Relaxed structures: amorphous Fe44B35Co21

A learned potential made each cell by melting and quenching, and DFT then relaxed it at 0 K.

A cell of the glass, with its volume free (35 B, 21 Co and 44 Fe atoms), relaxed in r2SCAN:
100
Lattice="9.7484 0 0 0 9.7484 0 0 0 9.7484" pbc="T T T"
Fe 4.169 3.693 0.178
Fe 0.068 4.551 0.213
Fe 7.623 6.879 0.626
B 6.881 0.568 0.656
Fe 0.379 7.295 0.712
Fe 4.678 7.844 0.661
B 3.947 0.049 0.793
B 1.915 3.416 0.855
B 6.274 5.422 1.007
B 8.125 3.175 1.104
Co 2.574 1.452 1.205
Co 8.576 9.326 1.187
Fe 2.206 5.566 1.275
Co 2.261 8.59 1.255
Co 0.173 2.128 1.473
B 7.885 4.914 1.458
B 0.76 0.17 1.571
Fe 5.094 1.559 1.579
Co 4.526 5.666 1.801
Co 7.589 1.593 2.229
Fe 6.12 3.648 2.207
Fe 6.291 8.912 2.162
Fe 9.396 5.988 2.444
B 3.254 7.246 2.401
Co 3.477 3.5 2.501
B 8.174 7.755 2.473
B 1.527 6.972 2.668
Fe 1.161 3.902 2.776
Co 3.982 9.472 2.805
B 9.326 0.662 2.898
Fe 6.757 6.094 2.988
Co 0.253 8.461 3.045
Fe 8.488 3.89 3.159
Fe 1.775 0.784 3.313
B 3.757 1.698 3.308
B 4.856 4.795 3.538
B 0.067 2.181 3.57
Co 4.784 7.312 3.619
Fe 2.913 5.595 3.778
Co 5.774 1.405 3.871
Fe 7.749 9.332 4.005
Fe 2.32 8.276 4.346
B 5.399 9.174 4.325
Fe 8.539 6.942 4.431
Co 1.862 2.684 4.748
Co 6.384 3.997 4.654
Fe 0.777 5.317 4.71
Fe 7.935 2.141 4.786
B 9.688 3.379 4.778
Fe 4.074 3.254 4.907
Fe 0.199 0.566 5.099
Co 3.816 0.736 5.143
B 6.953 5.839 5.102
B 0.288 8.268 5.081
Fe 4.64 5.662 5.437
Co 6.364 7.727 5.409
B 5.798 2.251 5.673
B 2.559 4.581 5.693
Fe 8.516 4.641 5.918
Fe 4.136 8.217 5.991
Fe 6.166 0.304 6.28
Co 8.43 8.789 6.32
Fe 2.458 6.547 6.364
Co 0.056 6.762 6.396
B 8.288 1.094 6.488
B 5.407 3.746 6.485
B 7.814 6.754 6.461
Fe 2.135 1.067 6.711
Fe 0.113 2.633 6.732
B 2.369 3.135 6.722
Co 6.373 5.428 7.041
Fe 1.297 8.658 6.974
B 4.219 0.055 7.159
Co 7.171 2.795 7.167
B 4.506 6.641 7.297
B 9.688 0.514 7.369
Fe 4.472 2.102 7.482
Fe 1.107 4.769 7.527
Fe 3.717 4.573 7.552
B 8.845 4.027 7.899
Fe 6.488 7.824 7.92
B 4.399 8.149 8.143
B 5.599 3.891 8.23
B 0.863 6.825 8.22
Fe 8.602 5.998 8.272
Fe 7.674 0.483 8.368
Fe 9.025 8.305 8.553
Co 2.205 2.57 8.702
Fe 2.959 9.607 8.749
Fe 2.814 6.645 8.869
Fe 5.374 0.073 8.984
Fe 8.987 2.317 9.011
B 1.446 8.259 9.03
Fe 5.281 5.942 9.109
B 2.276 4.543 9.23
Co 0.725 0.419 9.302
Fe 7.294 4.35 9.304
Fe 6.253 2.287 9.45
B 4.023 1.591 9.492
B 7.029 8.717 9.709

A cell of the glass, with its volume free (35 B, 21 Co and 44 Fe atoms), relaxed in r2SCAN:
100
Lattice="9.7548 0 0 0 9.7548 0 0 0 9.7548" pbc="T T T"
Fe 1.524 3.628 0.171
Fe 8.523 3.095 0.323
Fe 9.54 5.411 0.293
Fe 7.692 7.017 0.312
B 3.382 5.182 0.545
Fe 5.569 5.541 0.501
B 8.577 1.009 0.648
B 5.692 7.92 0.687
B 7.568 4.919 0.773
Fe 3.676 7.292 0.779
Fe 2.547 1.249 0.973
Co 5.162 1.409 1.136
B 7.074 1.819 1.159
Fe 0.73 7.421 1.233
B 2.483 8.899 1.216
B 0.516 2.177 1.411
Fe 3.94 3.448 1.439
Fe 7.025 9.462 1.494
Fe 0.43 9.729 1.581
Fe 1.964 5.311 1.957
B 1.879 3.072 2.113
B 8.394 5.987 2.051
Fe 6.621 3.644 2.158
Fe 4.464 9.171 2.348
Fe 6.228 7.103 2.491
Fe 8.606 1.62 2.577
Fe 9.445 3.964 2.662
Fe 4.346 5.593 2.654
Fe 8.481 8.049 2.826
B 2.267 9.726 2.756
Co 2.563 7.677 2.965
Co 3.522 1.696 3.122
Fe 5.997 1.547 3.33
Co 1.123 1.616 3.386
B 4.787 3.511 3.382
Fe 0.399 6.227 3.496
B 6.191 8.976 3.479
B 7.741 5.969 3.629
Fe 2.608 3.822 3.843
B 7.718 2.68 3.89
B 2.65 5.961 4.013
Fe 0.708 8.82 4.104
Fe 7.807 0.209 4.177
B 6.075 6.056 4.307
Fe 6.522 4.121 4.542
Co 3.088 9.627 4.623
Fe 4.429 7.466 4.661
Co 4.323 5.004 4.913
Co 6.968 7.759 4.898
Co 9.37 3.118 4.98
Co 4.543 2.378 5.137
B 8.737 8.494 5.281
Fe 5.412 0.004 5.386
Fe 1.245 4.953 5.439
B 0.017 6.985 5.411
Fe 9.587 0.851 5.52
Fe 8.31 5.584 5.537
Co 2.02 7.309 5.451
Co 2.088 2.152 5.581
Co 7.005 1.958 5.682
B 3.141 4.013 6.132
B 3.585 0.905 6.339
B 7.588 3.766 6.392
Co 6.052 6.05 6.394
B 5.878 8.055 6.559
Co 1.794 9.593 6.587
Fe 5.431 3.799 6.84
B 9.277 4.226 6.766
Fe 7.602 9.657 6.798
B 3.594 2.602 6.957
Co 3.543 6.068 6.983
Fe 0.057 8.228 7.009
Fe 3.835 8.643 7.047
B 0.944 1.624 7.15
Co 0.255 5.928 7.413
Fe 8.814 2.383 7.481
Fe 1.512 3.604 7.463
B 2.037 7.435 7.465
B 9.602 0.37 7.608
Co 5.132 1.442 7.572
Fe 7.749 7.302 7.595
B 6.857 2.567 7.657
B 5.805 9.308 7.839
Co 2.703 1.395 8.241
B 5.384 5.314 8.169
Fe 7.576 4.845 8.251
B 9.627 4.059 8.54
Co 5.428 7.355 8.49
Fe 3.706 3.957 8.567
B 3.974 6.039 8.92
B 0.021 7.21 8.95
Co 7.059 1.013 9.025
Fe 1.678 8.862 9.018
Co 1.958 6.12 9.093
Fe 0.474 1.501 9.207
B 6.766 8.746 9.23
Fe 8.883 9.042 9.265
B 4.124 2.102 9.408
Fe 6.009 3.287 9.46
Fe 4.257 9.526 9.45

A cell of the glass, with its volume free (35 B, 21 Co and 44 Fe atoms), relaxed in r2SCAN:
100
Lattice="9.7675 0 0 0 9.7675 0 0 0 9.7675" pbc="T T T"
Fe 1.57 4.658 0.154
Fe 0.387 9.146 0.198
Fe 1.065 1.832 0.298
Co 7.931 0.309 0.438
B 2.484 9.333 0.622
Fe 5.745 1.503 0.714
Fe 7.128 3.901 0.669
Fe 8.308 7.28 0.787
Fe 6.013 6.422 0.861
B 5.21 4.021 0.968
Co 2.341 7.43 1.065
Co 3.318 1.257 1.174
B 7.723 2.17 1.373
B 2.235 3.11 1.454
Fe 3.731 5.48 1.455
B 7.976 5.347 1.636
B 4.318 7.482 1.564
Fe 9.71 3.572 1.661
Fe 6.105 8.777 1.813
B 0.523 7.838 1.901
Fe 0.295 5.888 2.035
Co 9.254 1.297 2.284
B 6.121 2.834 2.256
Fe 1.415 9.653 2.317
Co 8.561 8.812 2.367
Fe 4.081 3.18 2.474
B 4.871 1.204 2.633
B 1.341 2.068 2.63
Co 3.714 9.113 2.6
Fe 5.931 4.931 2.807
Co 6.928 1.022 2.982
Fe 1.948 4.328 3.112
Fe 7.892 3.496 3.166
Fe 2.461 7.04 3.369
B 3.816 5.112 3.499
Fe 4.979 7.113 3.456
Co 8.235 6.012 3.576
B 5.431 9.612 3.648
B 9.694 4.406 3.69
Fe 3.006 1.489 3.831
B 8.521 0.147 4.024
Co 0.171 8.133 4.057
Fe 7.12 8.333 4.208
B 2.18 9.206 4.178
Co 0.623 0.866 4.309
Fe 5.589 2.772 4.503
B 6.552 6.284 4.537
B 3.417 3.657 4.623
B 6.928 4.563 4.665
Co 8.34 1.974 4.808
Fe 0.583 5.913 4.964
Fe 1.166 3.147 5.074
Fe 4.942 5.104 5.106
Fe 4.121 9.034 5.072
B 3.786 6.89 5.186
Fe 6.385 0.551 5.462
Co 8.715 4.306 5.499
Co 2.053 7.76 5.59
B 3.03 2.309 5.785
Co 5.584 7.266 5.938
B 0.092 7.781 6.017
Co 8.773 9.503 6.016
Fe 2.008 0.484 6.102
Fe 8.062 6.796 6.079
B 0.088 1.52 6.2
Fe 2.68 5.422 6.176
B 5.807 2.228 6.504
B 7.014 8.583 6.608
Fe 4.165 3.631 6.832
Fe 6.584 4.772 6.786
B 9.721 3.118 6.875
B 5.336 9.038 6.852
Fe 4.259 1.013 7.031
Fe 7.789 2.349 7.031
B 4.624 5.903 7.122
Fe 3.548 8.096 7.317
B 1.667 6.868 7.448
Co 1.802 2.551 7.531
Fe 0.736 4.922 7.491
B 9.601 6.782 7.467
Co 0.868 8.719 7.593
Fe 6.611 0.346 8.103
B 2.613 4.277 8.065
Fe 9.403 0.996 8.208
Fe 6.015 7.277 8.202
Fe 8.334 8.31 8.266
Co 5.705 2.654 8.407
B 7.32 3.811 8.491
Fe 2.451 0.479 8.586
Fe 8.095 5.731 8.661
Co 3.171 6.094 8.745
Fe 9.296 3.436 8.916
Co 5.401 4.971 8.865
B 2.256 8.101 8.971
B 4.318 1.253 9.081
B 7.574 2.128 9.243
Co 0.578 6.799 9.317
Fe 3.581 3.235 9.538
B 6.738 8.498 9.695
Fe 4.5 8.865 9.668

A cell of the glass, with its volume free (35 B, 21 Co and 44 Fe atoms), relaxed in r2SCAN:
100
Lattice="9.7523 0 0 0 9.7523 0 0 0 9.7523" pbc="T T T"
Fe 2.949 5.771 0.217
B 0.683 6.105 0.208
B 9.371 8.86 0.153
Fe 3.717 1.257 0.312
Co 1.485 8.002 0.345
B 6.91 5.372 0.417
B 2.048 2.401 0.463
B 3.156 9.126 0.604
Co 6.235 1.042 0.852
Fe 1.218 4.236 0.933
Fe 5.47 6.891 0.898
Fe 0.68 0.692 1.044
B 8.29 1.736 1.018
Fe 3.695 3.56 1.142
Fe 8.336 6.97 1.181
Fe 6.169 3.554 1.345
B 6.348 8.772 1.6
Fe 8.691 3.771 1.737
B 0.209 8.385 1.766
B 4.605 9.56 1.822
B 4.543 5.222 1.862
Fe 3.356 7.446 1.965
Fe 8.31 9.546 2.229
Co 2.647 0.162 2.328
Fe 0.969 6.308 2.27
Co 6.621 5.507 2.445
B 9.231 1.7 2.545
Fe 4.528 1.847 2.525
Fe 1.613 2.431 2.489
B 5.214 8.028 2.75
Fe 7.15 2.044 2.967
B 0.706 4.336 3.047
Fe 2.756 4.868 3.029
B 9.21 7.575 3.1
Co 1.355 8.448 3.41
Co 5.973 0.013 3.469
B 7.307 3.97 3.482
Fe 7.137 7.568 3.527
Fe 8.762 5.578 3.709
Fe 4.723 6.249 3.7
Co 5.175 3.772 3.803
B 2.571 6.896 3.776
Co 9.121 3.104 4.013
Fe 0.724 0.865 4.129
Co 3.763 8.581 4.174
Fe 3.19 1.183 4.404
B 5.469 1.867 4.391
Fe 1.74 3.268 4.715
B 3.602 4.563 4.892
Fe 9.138 8.595 4.866
Fe 7.977 0.948 5.028
Fe 6.727 5.296 5.03
Fe 0.865 6.571 4.964
B 7.115 8.784 5.321
Co 5.6 7.534 5.5
B 0.091 2.194 5.636
Fe 5.456 0.373 5.716
Co 3.267 6.666 5.661
Fe 6.606 2.834 5.941
Co 1.92 8.943 5.881
Fe 4.066 2.678 6.022
Co 9.205 4.486 6.056
B 0.167 0.35 6.159
Fe 8.115 6.883 6.201
B 3.989 8.503 6.344
B 3.56 0.525 6.399
Fe 2.141 4.757 6.367
Fe 4.795 4.924 6.535
B 0.263 7.969 6.689
Fe 1.824 1.549 6.782
B 0.301 6.159 6.87
B 6.229 6.355 6.902
B 6.921 1.052 7.112
B 0.69 3.217 7.065
Co 8.802 1.762 7.283
Fe 8.257 9.141 7.259
Fe 7.171 4.644 7.511
Co 6.037 8.805 7.525
B 5.368 3.32 7.743
Fe 2.01 7.176 7.765
Fe 4.507 7.005 7.915
Fe 5.089 1.298 7.96
B 8.956 3.736 7.965
B 3.275 5.324 7.963
Fe 3.165 9.345 8.179
Co 0.676 9.615 8.238
Fe 0.966 4.896 8.315
Fe 3.049 3.226 8.415
Fe 9.326 7.218 8.543
Co 6.956 6.745 8.676
B 2.014 1.27 8.898
Fe 7.224 2.625 8.932
Co 5.142 4.799 9.143
B 8.669 0.713 9.243
Fe 0.195 2.496 9.272
B 5.086 2.706 9.475
Co 8.711 4.954 9.523
B 3.459 7.672 9.512
Co 7.434 8.847 9.621
Co 5.054 8.939 9.625
